Relaxed structures from a DFT study of these cases:
- an O vacancy with added H and F near the interface of amorphous SiO2 on amorphous InGaZnO4 (model 2)
- an O vacancy near the interface of amorphous SiO2 on amorphous InGaZnO4 (model 2)

They can include metastable forms and reference structures, such as a clean host or a free molecule. Learned potentials proposed many of the starting structures, and made any amorphous part.

A periodic cell (FGa20HIn20O149Si35Zn20, charge +2), relaxed in HSE06:
246
Lattice="11 0 0 0 11 0 0 0 26.7144" pbc="T T T"
In 0.043 9.029 0.039
O 6.948 1.431 0.072
In 8.665 6.103 0.104
O 3.52 9.018 0.138
Zn 9.055 1.098 0.184
F 7.141 3.881 0.32
Zn 10.688 3.513 0.638
O 6.741 6.883 0.746
Zn 5.888 0.123 0.937
O 6.8 9.454 0.9
O 9.754 10.492 0.991
Ga 2.555 10.489 1.11
Zn 2.682 7.51 1.216
O 9.737 7.736 1.242
O 9.445 2.38 1.709
Zn 2.248 2.515 1.65
O 3.99 6.173 1.714
O 4.24 0.023 1.787
H 4.369 3.611 1.843
O 1.433 9.157 1.804
O 1.033 4.008 2.075
O 9.036 5.279 2.073
O 1.658 0.821 2.185
In 8.489 9.229 2.249
Zn 10.552 0.712 2.449
Zn 10.733 6.556 2.406
O 3.795 3.361 2.583
In 5.755 6.67 2.586
In 8.014 3.4 2.784
O 1.531 6.838 2.909
O 6.634 1.99 3.347
In 2.884 5.287 3.268
O 7.501 7.653 3.433
Ga 4.567 10.271 3.474
O 8.933 10.8 3.529
O 6.785 5.065 3.634
Ga 1.644 8.588 3.643
O 3.532 8.777 3.718
Ga 8.498 6.012 3.822
O 6.364 10.193 3.765
In 0.133 3.602 3.902
Zn 4.869 2.328 4.065
O 0.135 1.617 4.198
Zn 1.892 0.786 4.323
O 9.209 4.075 4.433
O 4.48 6.315 4.393
O 10.101 6.712 4.391
O 3.871 0.647 4.495
Ga 7.368 0.647 4.456
O 0.917 9.999 4.622
O 1.689 4.583 4.952
Zn 6.903 8.69 5.132
Zn 10.059 0.076 5.171
Ga 5.737 5.165 5.324
O 4.484 3.72 5.363
Ga 3.721 7.745 5.474
O 1.785 7.768 5.533
O 8.633 1.383 5.639
O 5.046 9.028 5.964
O 6.659 6.736 6.093
O 8.344 9.587 6.089
O 6.18 0.993 6.224
O 2.333 1.82 6.237
Ga 2.793 3.615 6.151
In 0.156 6.456 6.213
O 6.992 4.212 6.405
In 4.342 0.059 6.541
In 9.044 3.271 6.464
Ga 1.103 9.508 6.478
O 0.012 0.004 6.912
O 9.51 5.336 7.048
O 3.994 6.676 7.008
Zn 7.898 0.406 7.308
Ga 7.714 5.801 7.318
O 2.719 9.877 7.252
Ga 0.889 1.522 7.418
Zn 6.229 2.665 7.362
O 10.932 3.09 7.378
O 10.863 8.347 7.433
Zn 5.574 7.753 7.504
Ga 9.026 8.855 7.607
O 2.871 4.144 7.876
O 8.087 2.289 8.15
O 1.06 6.089 8.163
O 8.188 7.399 8.325
Ga 2.975 6.002 8.362
O 4.424 0.631 8.588
Zn 0.089 4.473 8.78
O 8.369 10.142 8.784
Zn 3.348 2.531 8.893
O 5.412 3.069 9.037
O 7.18 5.255 9.05
O 5.423 8.77 9.047
O 1.667 1.484 9.073
In 3.545 9.722 9.189
Ga 0.657 7.844 9.259
O 2.56 7.75 9.511
O 4.179 5.791 9.798
Ga 8.693 6.186 9.815
Ga 8.608 2.695 9.862
Ga 5.653 4.667 9.932
O 0.489 9.593 10.045
O 9.482 4.391 10.144
Zn 9.792 10.571 10.074
O 9.98 1.509 10.153
O 10.295 7.094 10.201
In 6.969 8.941 10.377
In 5.258 1.353 10.458
Ga 0.705 1.98 10.538
O 1.032 3.82 10.797
O 3.683 2.658 10.857
O 7.352 2.143 11.118
O 3.47 10.584 11.06
Ga 3.709 7.074 11.153
O 7.861 7.119 11.181
O 6.066 10.648 11.321
O 8.678 9.73 11.54
Ga 2.719 3.919 11.677
O 5.931 4.756 11.746
In 1.555 10.116 11.754
Zn 10.555 4.657 11.942
O 5.306 7.888 11.87
O 0.928 1.113 12.117
O 3.006 5.676 12.241
In 9.633 7.951 12.261
O 2.701 8.262 12.251
In 7.575 0.386 12.498
Zn 6.921 3.393 12.69
O 10.779 6.322 12.793
In 6.687 6.412 12.796
In 4.361 9.648 12.781
Zn 1.459 7.051 13.179
O 0.299 9.062 13.288
O 2.556 3.435 13.437
O 6.166 1.848 13.501
O 8.082 4.729 13.548
O 10.335 3.461 13.616
O 8.157 7.58 13.834
O 2.433 10.466 13.794
O 8.971 0.703 13.859
In 0.942 2.107 13.919
O 5.603 10.493 14.169
In 3.454 5.067 14.29
O 5.266 6.211 14.409
Si 1.123 9.847 14.484
Si 9.172 4.09 14.595
Si 5.606 0.997 14.774
O 0.158 0.064 14.992
O 2.165 6.506 15.054
Si 9.515 10.975 15.159
O 4.153 1.534 15.251
O 8.966 9.485 15.341
O 8.31 3.017 15.448
Si 8.162 8.101 15.368
O 4.021 8.226 15.605
O 1.649 2.457 15.749
Si 5.293 7.227 15.71
O 1.427 8.904 15.747
O 9.858 5.014 15.753
O 6.594 8.137 15.795
Si 2.515 7.76 16.04
O 6.6 1.148 16.055
Si 3.167 2.405 16.168
O 3.869 3.982 16.178
O 9.182 0.777 16.509
Si 7.984 1.853 16.514
O 8.863 7.226 16.504
O 5.088 6.214 16.952
Si 9.398 5.829 17.081
Si 4.654 4.743 17.443
O 2.539 7.477 17.61
O 3.179 1.945 17.7
O 5.921 3.889 17.865
O 8.235 5.061 17.895
O 7.968 2.422 18.024
O 10.549 6.155 18.164
O 0.754 0.8 18.423
Si 7.4 3.841 18.521
O 3.663 4.841 18.685
Si 2.031 1.77 18.815
Si 2.559 7.916 19.165
O 9.855 9.79 19.244
O 1.428 3.189 19.29
O 2.96 9.46 19.383
Si 10.851 0.057 19.556
Si 10.853 6.55 19.71
O 1.115 7.544 19.754
O 2.887 1.061 20
O 3.627 7.07 20.01
O 7.368 3.926 20.133
Si 3.808 5.488 20.168
O 9.924 1.136 20.357
O 9.686 7.431 20.431
O 0.147 5.163 20.514
Si 2.541 10.567 20.494
Si 9.288 8.993 20.579
O 0.946 10.491 20.619
Si 1.283 4.014 20.67
O 5.273 5.332 20.767
O 7.698 9.05 20.948
O 2.677 4.757 21.054
Si 6.466 4.455 21.366
Si 9.394 0.585 21.788
O 0.996 2.899 21.812
O 9.809 9.973 21.828
O 7.774 0.536 21.914
O 3.179 10.348 21.937
O 5.763 3.205 22.122
Si 7.253 10.004 22.207
O 5.667 9.861 22.327
O 7.284 5.352 22.407
O 10.044 1.509 22.943
Si 4.372 10.551 22.97
Si 0.463 2.257 23.174
O 4.754 1.081 23.3
O 9.628 4.935 23.435
O 8.784 7.341 23.403
Si 5.209 2.594 23.473
Si 8.264 5.809 23.597
O 7.853 9.704 23.701
O 1.376 1.193 24.02
O 3.905 3.357 24.118
O 0.947 5.988 24.25
O 0.487 3.442 24.27
Si 8.867 8.636 24.361
O 3.899 9.904 24.369
Si 10.805 4.866 24.505
O 6.393 2.759 24.605
O 3.217 7.343 24.772
O 10.304 9.11 24.849
O 7.684 5.592 25.068
Si 2.055 6.379 25.351
Si 3.992 8.646 25.353
O 5.568 8.287 25.457
Si 1.211 1.253 25.636
Si 3.423 3.528 25.636
O 8.15 8.185 25.796
O 2.759 4.966 25.888
O 10.313 4.928 26.076
O 10.811 1.81 26.228
O 2.387 2.361 26.23
Si 6.291 2.793 26.193
O 1.552 10.808 26.271
Si 6.717 8.223 26.544
O 4.754 3.195 26.595
O 1.318 7.15 26.565
